Relaxed surfaces of TlPbHf3Ti4B12 (P3m1)

Miller indices refer to the conventional cell with roughly a = 3.1 Å, c = 28.2 Å. A slab's termination, or an adsorbate's site, needn't be the most stable one. Unless it was free, the lattice is the bulk crystal's, which may come from another functional.

A (10-15) slab (60 B, 15 Hf, 5 Pb, 20 Ti and 5 Tl atoms), relaxed in r2SCAN with the first 37 atoms held:
105
Lattice="3.0977 0 0 1.5489 31.258 0 0 0 26.9896" pbc="T T F"
B 1.549 1.15 11.332
Hf 1.549 30.497 11.414
B 3.098 8.063 11.646
Ti 1.549 6.245 11.773
B 3.098 4.421 11.896
B 1.549 15.264 12.097
Pb 1.549 23.64 12.117
Ti 3.098 13.438 12.22
B 1.549 11.62 12.346
Hf 1.549 20.446 12.579
B 1.549 4.035 12.703
B 3.098 18.527 12.658
Ti 3.098 2.21 12.826
B 1.549 0.388 12.95
Hf 1.549 9.266 13.208
B 3.098 11.236 13.154
B 3.098 7.296 13.262
B 1.549 18.147 13.467
Tl 1.549 26.591 13.519
Ti 3.098 16.323 13.59
B 1.549 14.496 13.713
B 0 -0.001 13.756
Hf 3.098 29.345 13.837
B 1.549 6.912 14.07
Ti 3.098 5.094 14.196
B 1.549 3.27 14.319
B 3.098 14.112 14.521
Pb 3.098 22.489 14.54
Ti 1.549 12.287 14.643
B 3.098 10.469 14.769
Hf 3.098 19.295 15.002
B 3.098 2.884 15.126
B 1.549 17.375 15.081
Ti 1.549 1.059 15.249
B 1.549 30.495 15.374
Hf 3.098 8.115 15.631
B 1.549 10.085 15.577
Hf 1.549 22.413 7.491
B 1.549 13.789 7.794
B 3.098 20.754 7.895
B 1.549 6.189 8.013
Ti 3.098 4.568 8.069
Tl 1.549 29.219 8.105
B 3.098 13.522 8.225
B 1.549 2.835 8.256
Hf 1.549 11.454 8.342
B 3.098 9.672 8.511
B 1.549 20.335 8.579
B 3.098 2.369 8.853
Ti 3.098 18.513 8.859
Hf 1.549 0.513 8.956
B 1.549 16.831 9.011
Pb 3.098 24.762 8.953
B 1.549 9.181 9.142
Ti 3.098 7.342 9.328
B 1.549 5.546 9.57
B 3.098 16.408 9.678
B 3.098 12.742 9.895
Ti 1.549 14.59 9.85
Hf 3.098 21.627 10.132
B 1.549 19.652 10.234
B 3.098 5.174 10.34
B 3.098 1.553 10.527
Ti 1.549 3.365 10.481
B 1.549 12.35 10.702
Tl 3.098 27.763 10.68
B 1.549 8.425 10.822
Hf 3.098 10.406 10.815
B 3.098 19.294 11.051
Ti 1.549 17.467 11.24
B 3.098 15.649 11.313
B 1.549 6.163 15.713
Ti 1.549 15.168 15.943
B 3.098 16.992 15.897
B 3.098 13.354 16.112
Tl 3.098 25.357 16.18
B 3.098 30.116 16.208
Hf 1.549 28.151 16.288
B 3.098 5.77 16.509
Ti 1.549 3.973 16.56
B 3.098 2.155 16.687
B 1.549 12.978 16.911
Ti 3.098 11.125 16.998
B 1.549 9.311 17.192
Pb 1.549 21.2 17.404
B 1.549 1.793 17.458
Hf 1.549 18.044 17.5
B 3.098 16.178 17.561
Ti 1.549 31.249 17.697
B 3.098 29.383 17.879
Hf 1.549 6.946 18.049
B 3.098 8.932 18.005
B 3.098 5.005 18.194
B 1.549 15.678 18.168
Ti 3.098 14.035 18.322
B 1.549 28.904 18.541
B 1.549 12.246 18.574
B 1.549 4.521 18.794
Tl 1.549 24.414 18.914
Hf 3.098 27.236 18.885
B 1.549 1.151 19.013
Ti 3.098 2.786 18.957
B 3.098 11.789 19.209
Ti 1.549 10.155 19.308
Pb 3.098 19.447 19.958

A (01-13) slab (48 B, 12 Hf, 4 Pb, 16 Ti and 4 Tl atoms), relaxed in r2SCAN with the first 42 atoms held:
84
Lattice="3.0977 0 0 -1.5489 29.3583 0 0 0 28.6312" pbc="T T F"
B 1.549 6.945 11.816
B 1.549 13.57 11.787
Tl 0 2.548 12.139
Ti 1.549 18.965 12.109
Ti 0 8.727 12.238
B 0 20.745 12.531
B 1.549 24.061 12.516
B 0 13.814 12.647
B 1.549 10.509 12.66
Hf 0 25.936 12.911
Hf 1.549 15.749 13.026
Pb 1.549 28.765 13.035
Hf 0 5.563 13.14
B 0 17.683 13.404
B 1.549 20.991 13.391
B 1.549 7.441 13.534
B 0 10.752 13.52
Ti 0 22.772 13.813
Ti 1.549 12.533 13.943
B 1.549 24.547 14.237
B 1.549 17.928 14.264
B 0 7.68 14.396
B 0 14.306 14.367
Tl 1.549 3.284 14.719
Ti 0 19.701 14.689
Ti 1.549 9.463 14.818
B 1.549 21.481 15.111
B 0 24.797 15.096
B 0 11.244 15.24
B 1.549 14.55 15.227
Hf 1.549 26.672 15.491
Pb 1.549 0.142 15.615
Hf 0 16.485 15.606
Hf 1.549 6.299 15.72
B 1.549 18.419 15.984
B 0 21.726 15.971
B 0 8.176 16.114
B 1.549 11.487 16.1
Ti 1.549 23.507 16.393
Ti 0 13.268 16.523
B 0 18.663 16.844
B 0 25.282 16.817
B 1.549 9.188 7.876
B 0 9.322 8.354
Ti 1.549 11.172 8.907
B 0 12.776 9.329
Ti 1.549 8.05 9.785
B 1.549 13.149 10.001
Pb 0 27.662 10.044
B 0 9.815 10.108
Hf 1.549 24.966 10.317
Hf 0 15.046 10.444
Hf 1.549 4.861 10.587
B 1.549 16.867 10.884
B 0 6.691 10.964
B 1.549 10.049 10.968
Ti 0 11.817 11.422
Ti 1.549 22.073 11.402
B 0 17.228 11.598
B 0 23.784 11.695
B 1.549 8.41 16.98
B 1.549 15.002 17.029
Ti 1.549 20.406 17.202
Ti 0 10.18 17.274
Tl 0 4.029 17.592
B 0 15.359 17.744
B 0 22.165 17.673
B 1.549 25.567 17.678
Hf 0 27.506 18.099
Hf 1.549 17.175 18.181
Hf 0 7.075 18.372
Pb 0 0.964 18.549
B 1.549 22.388 18.535
B 0 19.067 18.615
B 1.549 9.018 18.72
Ti 0 24.19 18.899
B 0 9.176 19.228
B 1.549 19.438 19.29
B 1.549 26.05 19.448
Ti 0 21.009 19.725
B 0 26.114 19.962
B 1.549 22.806 20.307
Tl 1.549 5.238 20.56
B 0 23 20.778

A (10-12) slab (48 B, 12 Hf, 4 Pb, 16 Ti and 4 Tl atoms), relaxed in r2SCAN with the first 38 atoms held:
84
Lattice="3.0977 0 0 0 28.7389 0 0 0 27.7915" pbc="T T F"
B 1.549 14.725 11.596
B 0 21.152 11.907
B 1.549 7.813 12.103
Hf 0 12.833 12.147
B 1.549 17.854 12.191
B 0 4.507 12.385
B 1.549 10.941 12.697
Pb 0 25.462 12.726
Ti 0 16.119 12.771
B 1.549 20.99 12.787
Hf 1.549 2.678 12.948
B 0 7.644 12.981
Tl 0 28.671 13.336
B 1.549 14.391 13.353
Ti 0 19.256 13.367
Ti 1.549 5.91 13.562
B 0 10.773 13.576
B 1.549 17.52 13.948
Hf 0 22.488 13.982
B 0 4.179 14.143
Ti 1.549 9.046 14.158
B 0 14.224 14.232
B 1.549 20.651 14.543
B 0 7.313 14.739
Hf 1.549 12.332 14.782
B 0 17.353 14.826
B 1.549 4.006 15.02
B 0 10.44 15.333
Ti 1.549 15.618 15.407
B 0 20.489 15.422
Pb 1.549 24.961 15.362
Hf 0 2.177 15.583
B 1.549 7.143 15.617
B 0 13.891 15.989
Ti 1.549 18.755 16.003
Tl 1.549 28.17 15.972
Ti 0 5.409 16.197
B 1.549 10.272 16.211
Ti 0 17.045 7.72
B 1.549 15.498 8.185
Ti 0 20.169 8.288
Hf 0 23.308 8.617
B 1.549 18.488 8.744
B 0 15.171 8.901
B 1.549 21.588 9.284
Hf 1.549 13.31 9.514
Pb 1.549 25.88 9.507
B 0 18.318 9.617
B 0 8.233 9.817
B 0 11.536 10.101
Tl 1.549 0.486 10.234
Ti 1.549 16.613 10.211
B 0 21.462 10.162
Hf 0 3.236 10.332
B 1.549 8.115 10.317
B 0 14.854 10.711
Ti 1.549 19.744 10.767
B 1.549 11.292 10.878
Ti 0 6.37 11.044
Hf 1.549 23.008 11.29
B 0 18.017 11.358
B 1.549 4.666 11.526
Ti 0 9.585 11.549
B 0 16.974 16.62
Ti 0 8.55 16.722
Hf 1.549 22.098 16.679
B 1.549 3.659 16.792
B 1.549 13.636 16.803
B 1.549 16.888 17.168
B 0 20.202 17.255
B 1.549 6.852 17.35
Hf 0 11.872 17.399
B 0 3.494 17.666
B 1.549 20.048 17.76
B 1.549 10.003 18.024
B 0 6.699 18.211
Hf 1.549 1.638 18.304
Pb 0 24.455 18.292
Ti 1.549 4.971 18.712
B 0 9.679 18.744
Tl 0 27.593 18.857
Ti 1.549 8.147 19.224
B 0 3.258 19.483
B 1.549 3.207 19.995

A (10-13) slab (48 B, 12 Hf, 4 Pb, 16 Ti and 4 Tl atoms), relaxed in r2SCAN with the first 35 atoms held:
84
Lattice="3.0977 0 0 1.5489 29.3583 0 0 0 26.4727" pbc="T T F"
B 3.098 3.758 11.233
B 1.549 7.077 11.249
B 1.549 14.006 11.364
B 3.098 17.313 11.377
Hf 1.549 1.886 11.629
Hf 3.098 12.072 11.743
Tl 1.549 28.475 11.769
Hf 1.549 22.259 11.857
B 3.098 6.829 12.108
B 1.549 10.138 12.122
B 1.549 17.068 12.237
B 3.098 20.379 12.251
Ti 1.549 5.05 12.531
Ti 3.098 15.288 12.66
B 3.098 3.273 12.954
B 3.098 9.892 12.981
B 1.549 13.516 13.085
B 1.549 20.139 13.113
Ti 1.549 8.12 13.406
Ti 3.098 18.359 13.535
Pb 3.098 24.598 13.454
B 1.549 3.022 13.813
B 3.098 6.341 13.829
B 3.098 13.27 13.944
B 1.549 16.578 13.957
Hf 3.098 1.15 14.209
Hf 1.549 11.337 14.323
Tl 3.098 27.739 14.349
Hf 3.098 21.524 14.437
B 1.549 6.094 14.688
B 3.098 9.403 14.702
B 3.098 16.333 14.817
B 1.549 19.644 14.831
Ti 3.098 4.315 15.111
Ti 1.549 14.553 15.24
Ti 3.098 16.664 7.699
B 1.549 15.082 8.031
Ti 3.098 19.752 8.562
B 3.098 14.694 8.717
Tl 1.549 0.083 8.797
B 1.549 18.025 8.84
Hf 3.098 2.773 9.05
B 3.098 7.705 9.009
Hf 1.549 12.783 9.162
Hf 3.098 22.863 9.234
B 1.549 7.542 9.498
B 3.098 10.964 9.589
B 3.098 17.773 9.691
B 1.549 21.074 9.69
Ti 3.098 5.744 10.069
Ti 1.549 16.015 10.144
B 1.549 10.652 10.341
B 1.549 4.005 10.398
Pb 1.549 25.339 10.399
B 3.098 14.215 10.492
B 3.098 20.859 10.553
Ti 3.098 8.892 10.857
Ti 1.549 19.085 10.984
B 1.549 2.524 15.546
B 1.549 9.196 15.57
B 3.098 12.769 15.727
B 3.098 19.438 15.71
Ti 3.098 7.403 15.914
Ti 1.549 17.658 16.037
B 3.098 2.285 16.403
B 1.549 5.654 16.386
Pb 1.549 23.819 16.381
B 1.549 12.443 16.476
B 3.098 15.808 16.554
Hf 1.549 0.397 16.887
Hf 3.098 10.636 16.902
B 1.549 15.732 17.098
Hf 1.549 20.793 17.104
B 3.098 5.426 17.228
Tl 1.549 26.968 17.185
B 1.549 8.726 17.344
B 3.098 18.907 17.483
Ti 1.549 3.665 17.576
B 3.098 8.337 18.032
B 1.549 18.643 17.957
B 3.098 1.898 18.197
Ti 1.549 6.771 18.371
B 1.549 1.798 18.707
Pb 3.098 22.724 19.201
